Relaxed structures from a DFT study of one CH4 molecule in amorphous SiOCN with 11% H (modelled as Si40O40N18C10H14)

They can include metastable forms, forms that only their symmetry keeps from distorting, and reference structures, such as a clean host or a free molecule. Many lattices were held, and may come from another functional. Learned potentials proposed many of the starting structures, and made any amorphous part.

A cell of the film with one added CH4 (11 C, 18 H, 18 N, 40 O and 40 Si atoms), relaxed in r2SCAN+rVV10:
127
Lattice="11.8071 -0.0246 -0.1788 -0.0242 11.4162 0.0065 -0.1796 0.0069 11.4107" pbc="T T T"
O 10.578 7.371 -0.138
Si 10.046 10.122 -0.091
Si 5.212 6.199 -0.025
O 5.895 7.712 -0.045
C 0.739 0.788 0.063
C 2.247 3.475 0.061
Si 9.019 7.548 0.299
Si 7.708 4.759 0.357
C 3.324 6.571 0.363
Si 10.78 3.923 0.479
C 4.274 9.598 0.65
H 3.829 10.586 0.553
N 1.537 9.337 0.656
O 4.031 1.287 0.781
Si 1.281 2.326 1.117
N 6.11 5.092 1.071
Si 2.956 8.407 1.141
Si 2.64 5.103 1.334
H 5.125 9.653 1.339
C 9.19 4.318 1.392
N 10.848 10.013 1.427
Si 0.691 10.662 1.385
O 11.756 3.073 1.517
H 6.993 0.386 1.591
H 9.049 3.374 1.937
N 9.188 7.685 1.992
H 9.305 5.112 2.143
H 7.244 10.109 2.066
Si 3.873 1.654 2.347
O 2.314 2.207 2.409
Si 5.399 4.249 2.433
O 3.861 4.758 2.387
H 0.324 5.396 2.399
C 7.341 11.147 2.39
Si 10.467 8.726 2.514
O 5.15 2.622 2.58
H 8.348 7.805 2.554
H 8.4 11.353 2.567
C 1.368 5.526 2.678
O 2.714 8.081 2.715
O 0.027 7.937 2.919
O 1.278 11.087 2.851
Si 1.44 7.261 3.319
H 6.764 11.302 3.306
O 3.807 0.434 3.407
H 1.577 4.793 3.468
H 8.432 1.852 3.611
N 6.368 4.445 3.807
O 9.897 9.247 3.947
H 6.675 5.393 4.021
Si 2.349 0.043 4.087
H 9.3 3.302 4.115
C 8.622 2.512 4.469
H 1.675 2.302 4.593
O 10.341 0.268 4.88
O 1.564 7.553 4.924
O 2.563 10.072 4.913
Si 7.049 3.373 4.992
C 1.691 1.393 5.208
Si 10.429 10.099 5.202
H 0.632 1.142 5.344
Si 1.59 9.014 5.647
Si 9.544 1.465 5.678
O 6.022 2.311 5.697
O 0.126 9.688 5.699
H 8.876 7.584 5.778
O 7.489 4.432 6.11
H 0.734 6.327 6.176
N 8.094 7.098 6.208
O 9.489 9.756 6.478
O 10.684 2.231 6.567
O 9.956 5.045 6.633
O 8.484 0.716 6.671
Si 8.412 5.511 6.819
Si 2.333 1.93 6.893
N 0.754 5.666 6.944
N 6.811 9.763 6.948
O 3.895 1.558 7.033
O 2.38 3.553 7.072
O 5.59 7.335 7.137
O 2.048 8.712 7.144
Si 5.447 1.957 7.177
Si 7.041 8.058 7.173
Si 8.311 10.617 7.213
O 3.573 5.89 7.263
Si 2.211 5.076 7.589
Si 11.209 5.154 7.661
O 4.054 10.284 7.767
O 6.065 0.64 7.894
Si 11.509 2.124 7.969
N 1.215 1.317 8.12
Si 5.632 10.502 8.058
O 5.813 3.196 8.153
Si 4.597 6.69 8.259
O 7.997 5.371 8.376
Si 2.867 9.342 8.378
N -0.035 3.75 8.733
O 10.68 6.235 8.781
N 7.573 7.909 8.825
O 8.474 10.505 8.827
O 10.662 1.163 8.97
N 2.095 5.3 9.314
C 3.69 7.983 9.294
N 1.768 10.211 9.415
Si 7.309 6.363 9.461
Si 1.633 0.502 9.644
Si 5.84 3.896 9.604
C 5.52 5.714 9.582
Si 7.619 9.389 9.678
N 5.954 9.908 9.666
O 3.084 1.222 9.846
Si 0.993 4.251 10.129
Si 2.433 6.822 10.081
N 0.879 7.573 10.106
Si 11.309 6.561 10.242
O 11.047 9.793 10.199
O 4.724 3.157 10.506
O 7.213 3.734 10.518
Si 4.861 8.889 10.547
Si 0.767 9.235 10.455
Si 10.635 1.247 10.591
O 10.162 2.768 10.85
Si 3.464 2.32 10.971
N 7.995 6.256 11.026
O 9.473 0.268 11.133
N 8.475 9.144 11.125
N -0.177 5.072 11.175

A cell of the film with one added CH4 (11 C, 18 H, 18 N, 40 O and 40 Si atoms), relaxed in r2SCAN+rVV10:
127
Lattice="11.8071 -0.0246 -0.1788 -0.0242 11.4162 0.0065 -0.1796 0.0069 11.4107" pbc="T T T"
O 10.671 7.318 -0.136
O 5.989 7.66 -0.054
Si 10.14 10.07 -0.095
Si 5.308 6.146 -0.033
C 0.834 0.736 0.056
C 2.347 3.422 0.056
Si 9.111 7.498 0.3
Si 7.804 4.706 0.353
C 3.421 6.52 0.357
Si 10.877 3.871 0.474
H 3.917 10.536 0.529
N 1.633 9.288 0.644
C 4.368 9.552 0.636
O 4.129 1.233 0.774
Si 1.378 2.273 1.11
N 6.204 5.036 1.061
Si 3.051 8.358 1.131
Si 2.739 5.052 1.331
H 5.223 9.617 1.319
C 9.286 4.264 1.387
N 10.943 9.96 1.423
Si 0.786 10.609 1.378
O 0.046 3.043 1.689
H 9.145 3.318 1.928
N 9.27 7.64 1.992
H 9.399 5.057 2.139
Si 3.969 1.601 2.339
O 2.41 2.152 2.404
Si 5.496 4.199 2.429
O 3.959 4.713 2.388
H 0.42 5.337 2.385
H 8.421 7.78 2.537
Si 10.553 8.676 2.511
O 5.243 2.571 2.575
C 1.462 5.471 2.67
H 5.909 7.71 2.663
O 2.79 8.034 2.701
O 1.375 11.031 2.844
O 0.108 7.875 2.916
Si 1.524 7.206 3.308
O 3.905 0.378 3.397
H 1.67 4.74 3.462
H 8.491 1.726 3.626
C 5.808 7.95 3.726
N 6.476 4.39 3.795
H 5.279 8.898 3.838
O 9.989 9.204 3.945
H 9.385 3.185 4.049
H 6.792 5.339 3.997
Si 2.423 11.403 4.085
H 5.237 7.167 4.231
H 6.796 8.028 4.187
C 8.705 2.422 4.452
H 1.765 2.242 4.584
O 10.455 0.214 4.891
O 1.661 7.494 4.912
O 2.664 10.013 4.903
Si 7.151 3.315 4.981
C 1.789 1.334 5.202
Si 10.532 10.044 5.204
H 0.732 1.078 5.342
Si 1.692 8.953 5.637
Si 9.645 1.408 5.679
O 6.117 2.264 5.69
O 0.227 9.624 5.696
H 8.992 7.529 5.792
O 7.607 4.374 6.093
H 0.828 6.271 6.168
N 8.21 7.045 6.223
O 9.592 9.7 6.481
O 10.779 2.188 6.562
O 10.061 4.989 6.633
O 8.588 0.661 6.676
Si 8.518 5.453 6.818
Si 2.43 1.88 6.885
N 0.853 5.625 6.948
N 6.914 9.708 6.947
O 3.992 1.511 7.029
O 2.471 3.505 7.057
O 5.695 7.279 7.134
O 2.156 8.651 7.132
Si 5.545 1.907 7.17
Si 7.146 8.003 7.176
Si 8.413 10.561 7.215
O 3.674 5.836 7.255
Si 2.31 5.025 7.583
Si 11.31 5.106 7.663
O 4.152 10.231 7.759
O 6.161 0.587 7.883
Si 11.606 2.077 7.964
Si 5.73 10.449 8.05
N 1.312 1.269 8.112
O 5.916 3.145 8.144
Si 4.697 6.636 8.253
O 8.09 5.313 8.372
Si 2.964 9.288 8.368
N 0.065 3.7 8.732
O 10.773 6.183 8.783
N 7.67 7.856 8.829
O 8.572 10.451 8.829
O 10.759 1.113 8.962
N 2.196 5.246 9.309
C 3.787 7.93 9.286
N 1.86 10.157 9.4
Si 7.407 6.307 9.458
Si 1.728 0.449 9.635
Si 5.939 3.843 9.597
C 5.617 5.66 9.577
Si 7.713 9.337 9.679
N 6.048 9.857 9.658
O 3.18 1.166 9.84
Si 1.093 4.2 10.126
Si 2.529 6.769 10.075
N 0.974 7.52 10.101
Si 11.403 6.509 10.243
O 11.139 9.739 10.193
Si 0.86 9.183 10.445
O 4.82 3.101 10.493
O 7.312 3.682 10.512
Si 4.955 8.837 10.537
Si 10.731 1.196 10.584
O 10.259 2.718 10.842
Si 3.562 2.265 10.963
N 8.091 6.203 11.024
O 9.571 0.217 11.128
N 8.564 9.096 11.129
N -0.078 5.021 11.173

A cell of the film with one added CH4 (11 C, 18 H, 18 N, 40 O and 40 Si atoms), relaxed in r2SCAN+rVV10:
127
Lattice="11.8071 -0.0246 -0.1788 -0.0242 11.4162 0.0065 -0.1796 0.0069 11.4107" pbc="T T T"
O 10.495 7.417 -0.132
O 5.817 7.756 -0.072
Si 9.961 10.171 -0.121
C 0.657 0.839 0.035
Si 5.126 6.245 -0.045
C 2.174 3.523 0.052
Si 7.613 4.789 0.312
C 3.252 6.623 0.348
Si 8.929 7.597 0.282
Si 10.69 3.958 0.455
H 3.769 10.639 0.537
N 1.468 9.398 0.632
C 4.209 9.649 0.632
O 3.939 1.325 0.757
N 6.024 5.127 1.038
Si 1.198 2.375 1.099
Si 2.886 8.465 1.122
C 9.074 4.308 1.336
Si 2.582 5.153 1.317
H 5.066 9.695 1.316
N 10.765 10.081 1.395
Si 0.611 10.718 1.357
O 11.668 3.114 1.498
H 8.926 3.34 1.835
N 9.104 7.763 1.969
H 9.149 5.064 2.12
Si 3.788 1.696 2.324
H 0.279 5.484 2.279
O 2.231 2.255 2.392
Si 5.327 4.284 2.406
O 3.792 4.801 2.378
O 5.073 2.656 2.548
H 8.272 7.882 2.541
Si 10.395 8.796 2.481
C 1.301 5.595 2.624
O 2.654 8.142 2.697
O 1.19 11.142 2.826
O -0.019 8.038 2.863
H 10.487 6.008 3.109
Si 1.369 7.324 3.283
O 3.72 0.478 3.386
H 1.447 4.852 3.419
H 8.241 1.712 3.653
N 6.305 4.47 3.775
H 9.17 3.178 3.934
O 9.831 9.299 3.922
H 6.6 5.419 4.004
Si 2.259 0.092 4.064
C 10.293 5.702 4.127
H 9.221 5.533 4.24
C 8.501 2.458 4.42
H 10.84 4.796 4.385
H 1.587 2.352 4.563
H 10.598 6.507 4.796
O 10.29 0.299 4.891
O 1.48 7.589 4.894
O 2.463 10.119 4.891
Si 6.969 3.383 4.957
C 1.601 1.445 5.181
Si 10.355 10.128 5.196
H 0.542 1.193 5.316
Si 1.511 9.045 5.628
Si 9.467 1.494 5.665
O 5.926 2.342 5.666
H 8.747 7.579 5.708
O 0.04 9.697 5.711
O 7.433 4.435 6.071
H 0.628 6.368 6.187
N 8 7.111 6.211
O 10.599 2.286 6.545
O 9.395 9.778 6.454
O 8.411 0.749 6.663
O 9.84 5.01 6.733
Si 8.311 5.521 6.825
Si 2.242 1.977 6.866
N 6.726 9.8 6.928
O 3.801 1.595 7.003
N 0.648 5.706 6.954
Si 5.351 1.998 7.147
O 2.291 3.601 7.053
O 5.493 7.384 7.122
O 1.988 8.737 7.117
O 3.471 5.943 7.247
Si 6.952 8.093 7.159
Si 8.228 10.648 7.193
Si 2.116 5.12 7.582
Si 11.119 5.188 7.696
O 3.97 10.33 7.745
O 5.976 0.686 7.868
Si 11.426 2.169 7.947
Si 5.548 10.547 8.034
N 1.129 1.358 8.089
O 5.704 3.249 8.112
Si 4.5 6.739 8.242
O 7.847 5.402 8.364
Si 2.785 9.386 8.355
N -0.106 3.783 8.742
O 10.588 6.284 8.796
N 7.48 7.951 8.811
O 8.393 10.541 8.805
O 10.579 1.198 8.938
N 2.013 5.346 9.307
C 3.603 8.034 9.281
N 1.679 10.256 9.383
Si 7.2 6.413 9.452
Si 1.547 0.548 9.615
Si 5.739 3.943 9.566
C 5.415 5.76 9.566
N 5.87 9.957 9.642
Si 7.532 9.434 9.658
O 2.995 1.269 9.819
Si 0.918 4.295 10.129
Si 2.352 6.869 10.071
N 0.797 7.617 10.103
Si 11.228 6.608 10.25
O 10.966 9.834 10.175
Si 0.688 9.282 10.435
O 4.637 3.194 10.476
O 7.117 3.774 10.468
Si 4.781 8.937 10.525
Si 10.555 1.289 10.559
O 10.09 2.812 10.811
Si 3.378 2.361 10.949
N 11.548 5.091 10.992
N 7.909 6.298 11.008
O 9.387 0.316 11.097
N 8.389 9.192 11.103

A cell of the film with one added CH4 (11 C, 18 H, 18 N, 40 O and 40 Si atoms), relaxed in r2SCAN+rVV10:
127
Lattice="11.2097 -0.1051 0.1623 -0.1026 11.5566 -0.0833 0.1609 -0.0828 11.475" pbc="T T T"
Si 4.412 4.353 0.148
H 6.243 1.808 0.172
Si 5.135 7.062 0.181
C 6.137 0.728 0.36
O 10.26 9.052 0.448
Si 0.527 9.829 0.441
O 11.194 1.154 0.505
Si 3.436 9.268 0.486
Si 8.211 7.205 0.599
N 1.823 8.714 0.615
C 6.677 6.162 0.737
Si 7.907 0.324 0.945
Si 4.329 0.574 0.951
H 0.286 3.722 1.036
O 4.48 8.193 1.129
O 8.794 1.673 1.306
O 3.816 10.621 1.324
H 1.659 8.135 1.441
Si 10.382 1.676 1.782
N 0.025 3.245 1.895
N 4.834 4.249 1.891
O 0.494 10.414 1.99
O 8.846 7.196 2.059
O 4.055 1.693 2.163
O 7.769 10.93 2.194
Si 6.136 5.35 2.288
N 7.606 4.636 2.842
Si 4.48 3.02 3.101
Si 8.737 5.946 3.078
N 10.476 0.732 3.2
O 10.147 5.24 3.177
O 5.782 6.474 3.447
Si 11.171 4.038 3.474
Si 10.865 10.7 3.479
O 6.863 8.908 3.569
Si 7.892 10.161 3.612
O 5.933 2.788 3.839
O 8.389 2.071 3.943
O 1.132 5.067 3.934
H 0.785 7.988 3.924
N 9.537 9.618 3.872
Si 7.432 3.376 4.004
H 4.567 11.347 4.154
Si 6.668 7.508 4.367
Si 9.849 1.629 4.492
H 2.353 3.021 4.509
O 10.75 2.974 4.637
C 8.415 6.864 4.582
C 3.393 3.307 4.723
O 0.553 10.921 4.729
C 0.266 7.721 4.856
Si 9.669 8.22 4.936
O 7.42 11.038 4.924
C 4.211 11.262 5.182
H 3.135 11.448 5.2
H 3.779 2.439 5.288
Si 0.592 5.923 5.266
N 7.874 4.055 5.507
H 4.423 10.257 5.55
H 0.729 8.35 5.632
O 5.868 7.81 5.741
Si 8.691 5.554 5.787
H 4.844 0.432 5.887
N 9.789 0.632 5.875
O 4.096 5.975 6.011
Si 3.174 4.631 6.177
N 10.353 5.254 6.192
Si 8.197 0.2 6.306
O 1.731 5.429 6.315
Si 11.28 -0.106 6.378
O 9.155 8.667 6.433
O 7.393 1.582 6.648
O 0.819 1.295 6.833
Si 4.835 7.182 6.819
Si 7.764 3.145 6.953
O 7.932 6.127 7.069
O 0.042 10.437 7.319
O 8.241 10.817 7.536
O 3.329 3.847 7.638
O 4.108 8.432 7.56
H 3.255 11.322 7.589
Si 10.498 4.487 7.725
H 1.573 7.635 7.827
Si 8.614 9.249 7.84
N 9.187 3.388 7.908
N 6.558 3.882 7.934
O 0.553 3.654 7.973
O 5.497 6.357 8.026
Si 6.878 5.559 8.138
Si 0.608 2.056 8.274
O 7.174 8.728 8.443
N 3.144 10.868 8.488
C 1.63 8.314 8.685
Si 0.284 9.57 8.739
O 10.549 5.718 8.82
Si 3.267 9.187 8.758
O 4.765 2.112 9.001
Si 3.312 2.913 9.006
N 2.066 1.718 9.071
C 9.791 8.702 9.196
Si 6.156 2.884 9.27
O 7.506 1.932 9.436
N 10.414 1.541 9.459
Si 9.014 2.617 9.47
C 7.747 6.187 9.576
Si 9.535 6.731 9.57
H 1.484 7.701 9.587
Si 2.487 0.216 9.84
Si 7.03 7.863 9.803
O 5.504 7.715 10.232
C 0.761 10.759 10.209
O 3.716 9.383 10.347
N 5.998 3.902 10.646
Si 10.675 0.341 10.696
H 6.262 0.212 10.82
C 3.093 3.603 10.755
N 8.807 3.78 10.761
H 2.396 4.451 10.76
Si 7.414 4.882 10.869
Si 9.258 9.427 10.851
H 9.659 4.263 11.047
O 3.439 0.662 11.136
N 9.051 11.123 11.069
H 2.595 2.767 11.246
O 9.681 6.515 11.212
N 7.854 8.532 11.228
O 4.179 5.849 11.453

A cell of the film with one added CH4 (11 C, 18 H, 18 N, 40 O and 40 Si atoms), relaxed in r2SCAN+rVV10:
127
Lattice="11.2097 -0.1051 0.1623 -0.1026 11.5566 -0.0833 0.1609 -0.0828 11.475" pbc="T T T"
Si 4.416 4.355 0.149
H 6.256 1.816 0.175
Si 5.142 7.063 0.182
C 6.145 0.735 0.359
Si 0.533 9.829 0.444
O 11.2 1.151 0.507
O 10.266 9.053 0.451
Si 3.445 9.269 0.482
Si 8.217 7.204 0.601
N 1.831 8.717 0.619
C 6.682 6.162 0.739
Si 7.912 0.324 0.947
Si 4.338 0.579 0.947
H 0.287 3.724 1.036
O 4.487 8.195 1.128
O 8.799 1.673 1.307
O 3.831 10.625 1.31
H 1.674 8.146 1.452
Si 10.387 1.675 1.782
N 0.03 3.244 1.895
N 4.837 4.25 1.892
O 0.499 10.412 1.995
O 8.852 7.196 2.061
O 4.059 1.691 2.166
O 7.771 10.93 2.196
Si 6.141 5.349 2.29
N 7.613 4.635 2.842
Si 4.484 3.02 3.1
Si 8.745 5.944 3.078
N 10.478 0.731 3.2
O 10.157 5.24 3.175
Si 11.177 4.035 3.475
O 5.786 6.47 3.451
Si 10.865 10.7 3.483
O 6.872 8.902 3.57
H 2.63 9.618 3.552
Si 7.893 10.161 3.615
O 5.937 2.79 3.837
O 8.389 2.068 3.942
O 1.14 5.059 3.938
H 0.753 7.954 3.886
H 3.419 8.057 3.949
N 9.537 9.62 3.877
Si 7.436 3.376 4.004
H 4.345 9.573 4
C 3.369 9.125 4.183
Si 6.677 7.502 4.371
Si 9.849 1.628 4.491
H 2.363 3.006 4.524
O 10.75 2.972 4.636
C 8.421 6.86 4.582
C 3.401 3.302 4.73
O 0.552 10.927 4.731
C 0.26 7.713 4.838
Si 9.67 8.217 4.937
O 7.41 11.037 4.926
H 3.09 9.263 5.23
H 3.803 2.441 5.298
Si 0.597 5.922 5.266
N 7.879 4.053 5.508
H 0.752 8.359 5.581
Si 8.697 5.551 5.789
O 5.894 7.799 5.754
N 9.786 0.631 5.874
O 4.107 5.973 6.013
Si 3.18 4.633 6.18
N 10.359 5.25 6.192
Si 8.194 0.2 6.306
O 1.739 5.436 6.315
Si 11.279 -0.103 6.38
O 9.16 8.663 6.436
O 7.393 1.582 6.65
O 0.815 1.299 6.835
Si 4.845 7.182 6.821
Si 7.768 3.144 6.955
O 7.941 6.123 7.072
O 0.046 10.439 7.321
O 8.244 10.815 7.535
O 3.332 3.848 7.641
O 4.122 8.433 7.566
H 3.239 11.326 7.585
Si 10.501 4.486 7.727
H 1.577 7.643 7.814
Si 8.618 9.248 7.841
N 9.191 3.386 7.909
N 6.563 3.882 7.936
O 0.558 3.657 7.978
O 5.501 6.355 8.031
Si 6.884 5.559 8.14
Si 0.61 2.058 8.278
O 7.18 8.728 8.445
N 3.15 10.87 8.485
C 1.635 8.316 8.677
Si 0.289 9.57 8.739
O 10.553 5.718 8.821
Si 3.273 9.186 8.755
O 4.768 2.115 9.004
Si 3.315 2.916 9.009
N 2.07 1.718 9.071
C 9.796 8.703 9.198
Si 6.16 2.884 9.271
O 7.51 1.932 9.437
N 10.418 1.542 9.462
Si 9.017 2.617 9.472
C 7.752 6.187 9.578
Si 9.54 6.731 9.572
H 1.491 7.696 9.575
Si 2.493 0.217 9.841
Si 7.035 7.863 9.805
O 5.51 7.716 10.234
C 0.767 10.758 10.21
O 3.719 9.384 10.342
N 6.002 3.903 10.647
Si 10.68 0.34 10.698
H 6.271 0.222 10.818
C 3.096 3.605 10.757
N 8.811 3.781 10.763
H 2.399 4.454 10.764
Si 7.419 4.882 10.87
Si 9.264 9.426 10.854
H 9.663 4.263 11.048
O 3.446 0.668 11.134
N 9.056 11.122 11.072
H 2.597 2.769 11.249
O 9.687 6.515 11.213
N 7.86 8.531 11.23
O 4.184 5.851 11.454

A cell of the film with one added CH4 (11 C, 18 H, 18 N, 40 O and 40 Si atoms), relaxed in r2SCAN+rVV10:
127
Lattice="11.2097 -0.1051 0.1623 -0.1026 11.5566 -0.0833 0.1609 -0.0828 11.475" pbc="T T T"
H 0.389 5.064 0.03
H 6.316 1.754 0.21
Si 4.468 4.266 0.176
Si 5.181 6.981 0.217
C 6.192 0.674 0.389
O 0.023 1.176 0.4
O 10.323 8.966 0.478
Si 3.516 9.217 0.52
Si 0.575 9.778 0.484
C 0.93 5.818 0.607
Si 8.251 7.126 0.647
N 1.9 8.712 0.685
C 6.721 6.084 0.779
Si 7.948 0.245 0.985
Si 4.392 0.512 0.983
H 0.373 3.598 1.145
H 0.202 6.405 1.163
O 4.523 8.107 1.166
H 1.663 5.362 1.277
O 8.832 1.592 1.354
O 3.935 10.551 1.362
H 1.754 8.178 1.543
Si 10.414 1.579 1.843
N 4.87 4.171 1.925
N 0.064 3.127 1.989
O 0.513 10.338 2.04
O 8.93 7.076 2.091
O 4.098 1.618 2.199
O 7.798 10.851 2.234
Si 6.169 5.272 2.326
N 7.633 4.551 2.881
Si 4.52 2.943 3.136
Si 8.77 5.848 3.13
N 10.493 0.635 3.259
O 10.149 5.102 3.308
O 5.811 6.394 3.484
Si 10.89 10.611 3.535
Si 11.209 3.922 3.561
O 6.897 8.824 3.597
Si 7.918 10.082 3.653
O 5.971 2.705 3.876
H 0.774 7.859 3.904
N 9.56 9.533 3.918
O 8.432 1.996 3.989
Si 7.469 3.296 4.046
O 1.171 4.969 3.991
Si 6.699 7.428 4.403
Si 9.881 1.536 4.552
H 2.4 2.921 4.557
C 8.44 6.785 4.62
O 10.804 2.86 4.731
C 3.437 3.223 4.763
O 0.585 10.831 4.779
C 0.294 7.632 4.867
Si 9.696 8.135 4.976
O 7.438 10.956 4.966
H 3.843 2.364 5.332
Si 0.628 5.843 5.312
N 7.913 3.975 5.548
H 0.791 8.289 5.597
Si 8.728 5.476 5.828
O 5.901 7.735 5.777
N 9.815 0.534 5.928
O 4.135 5.895 6.041
Si 3.213 4.552 6.213
N 10.39 5.18 6.239
Si 0 11.472 6.18
Si 8.22 0.114 6.35
O 1.772 5.357 6.362
O 9.197 8.584 6.478
O 7.429 1.504 6.688
O 0.848 1.215 6.876
Si 4.869 7.104 6.852
Si 7.806 3.066 6.995
O 7.965 6.051 7.106
O 0.082 10.356 7.367
O 4.141 8.355 7.591
O 8.264 10.732 7.58
H 3.273 11.247 7.624
O 3.378 3.758 7.667
Si 10.539 4.409 7.769
N 9.231 3.308 7.948
H 1.609 7.565 7.87
Si 8.65 9.168 7.882
O 0.597 3.578 8.016
N 6.601 3.804 7.974
O 5.526 6.277 8.061
Si 6.91 5.482 8.174
Si 0.652 1.98 8.316
O 7.213 8.646 8.486
N 3.186 10.791 8.524
C 1.671 8.241 8.729
Si 3.311 9.11 8.794
Si 0.322 9.494 8.786
O 10.589 5.64 8.864
O 4.827 2.016 9.024
Si 3.375 2.818 9.031
N 2.116 1.636 9.102
C 9.828 8.625 9.236
Si 6.209 2.799 9.306
N 10.464 1.468 9.507
O 7.561 1.852 9.473
Si 9.064 2.542 9.512
C 7.78 6.108 9.61
Si 9.566 6.655 9.598
H 1.519 7.624 9.627
Si 7.073 7.786 9.849
Si 2.531 0.138 9.88
C 0.803 10.69 10.25
O 5.548 7.637 10.271
O 3.775 9.311 10.377
Si 10.718 0.268 10.744
N 6.057 3.815 10.685
H 2.488 4.36 10.744
H 6.315 0.164 10.847
C 3.168 3.506 10.769
N 8.856 3.702 10.805
Si 7.466 4.805 10.907
Si 9.305 9.345 10.896
H 9.709 4.171 11.108
N 9.099 11.041 11.116
O 3.482 0.574 11.179
O 9.697 6.445 11.235
H 2.643 2.692 11.269
N 7.897 8.457 11.279
H 1.623 6.378 11.384
O 4.237 5.761 11.472

A cell of the film with one added CH4 (11 C, 18 H, 18 N, 40 O and 40 Si atoms), relaxed in r2SCAN+rVV10:
127
Lattice="11.2097 -0.1051 0.1623 -0.1026 11.5566 -0.0833 0.1609 -0.0828 11.475" pbc="T T T"
Si 4.493 4.376 0.119
C 6.095 0.501 0.181
Si 5.18 7.097 0.187
O 10.282 9.105 0.445
Si 0.544 9.884 0.446
Si 3.424 9.258 0.509
O 11.016 1.288 0.561
Si 8.251 7.259 0.598
N 1.805 8.726 0.619
C 6.728 6.205 0.74
Si 7.815 0.212 0.844
Si 4.385 0.518 0.934
O 4.49 8.202 1.142
H 1.178 3.37 1.218
O 8.504 1.636 1.261
O 3.77 10.615 1.35
H 2.274 2.016 1.372
H 1.606 8.12 1.415
H 9.696 3.961 1.573
Si 10.053 1.736 1.772
C 1.875 2.881 1.879
N 4.921 4.253 1.869
O 0.511 10.494 1.979
N 10.349 3.375 2.086
H 2.633 3.617 2.138
O 8.883 7.28 2.062
O 7.741 10.877 2.133
O 4.351 1.615 2.183
Si 6.183 5.389 2.288
H 1.401 2.51 2.792
N 7.679 4.72 2.849
Si 4.591 3.013 3.083
Si 8.731 6.081 3.13
N 10.407 0.79 3.159
O 10.165 5.47 3.418
Si 11.018 4.094 3.464
O 5.808 6.505 3.454
Si 10.854 10.775 3.452
O 6.838 8.961 3.577
Si 7.886 10.198 3.593
O 1.126 5.011 3.828
H 0.752 8.006 3.807
O 6.012 2.885 3.876
N 9.541 9.678 3.857
O 8.408 2.129 3.984
Si 7.502 3.464 4.02
Si 6.65 7.572 4.389
Si 9.872 1.677 4.5
H 2.46 2.983 4.538
C 8.39 6.975 4.624
O 10.824 2.987 4.662
C 3.496 3.301 4.707
O 0.558 11.014 4.692
C 0.293 7.747 4.772
Si 9.697 8.289 4.929
O 7.432 11.107 4.895
Si 0.622 5.93 5.159
H 3.934 2.481 5.306
N 7.94 4.14 5.516
H 0.816 8.373 5.513
Si 8.744 5.643 5.798
O 5.845 7.884 5.753
N 9.811 0.677 5.88
O 4.151 6 6.013
Si 3.234 4.648 6.112
Si 0.1 0.063 6.205
N 10.408 5.325 6.189
O 1.785 5.434 6.187
Si 8.212 0.254 6.29
O 9.236 8.744 6.44
O 7.434 1.649 6.641
O 0.855 1.359 6.813
Si 4.849 7.216 6.836
Si 7.825 3.208 6.946
O 7.993 6.199 7.093
O 0.091 10.508 7.317
O 8.239 10.861 7.517
O 3.376 3.859 7.57
O 4.109 8.448 7.592
H 3.284 11.35 7.619
Si 10.559 4.549 7.714
H 1.557 7.714 7.831
Si 8.643 9.303 7.833
N 9.247 3.449 7.899
N 6.616 3.937 7.927
O 0.612 3.714 7.968
O 5.543 6.403 8.034
Si 6.929 5.611 8.141
Si 0.661 2.111 8.262
O 7.209 8.766 8.438
N 3.188 10.9 8.522
C 1.632 8.376 8.701
Si 0.306 9.648 8.743
O 10.597 5.768 8.826
Si 3.28 9.214 8.785
Si 3.388 2.948 8.943
N 2.126 1.76 9.047
O 4.84 2.142 8.962
C 9.825 8.752 9.183
Si 6.224 2.923 9.25
N 10.467 1.589 9.44
O 7.577 1.978 9.428
Si 9.078 2.671 9.455
C 7.793 6.233 9.583
Si 9.581 6.785 9.565
H 1.469 7.754 9.594
Si 7.065 7.905 9.801
Si 2.517 0.269 9.852
O 5.542 7.763 10.243
C 0.782 10.846 10.239
O 3.721 9.393 10.374
N 6.082 3.923 10.641
H 6.055 11.407 10.634
Si 10.679 0.412 10.71
C 3.195 3.665 10.66
H 2.491 4.506 10.681
N 8.892 3.842 10.753
Si 9.295 9.459 10.827
H 9.749 4.378 10.909
Si 7.479 4.924 10.868
N 9.061 11.143 11.014
H 2.684 2.826 11.112
O 3.446 0.702 11.169
O 9.725 6.574 11.213
N 7.888 8.578 11.22
H 6.383 1.458 11.324
O 4.243 5.87 11.456
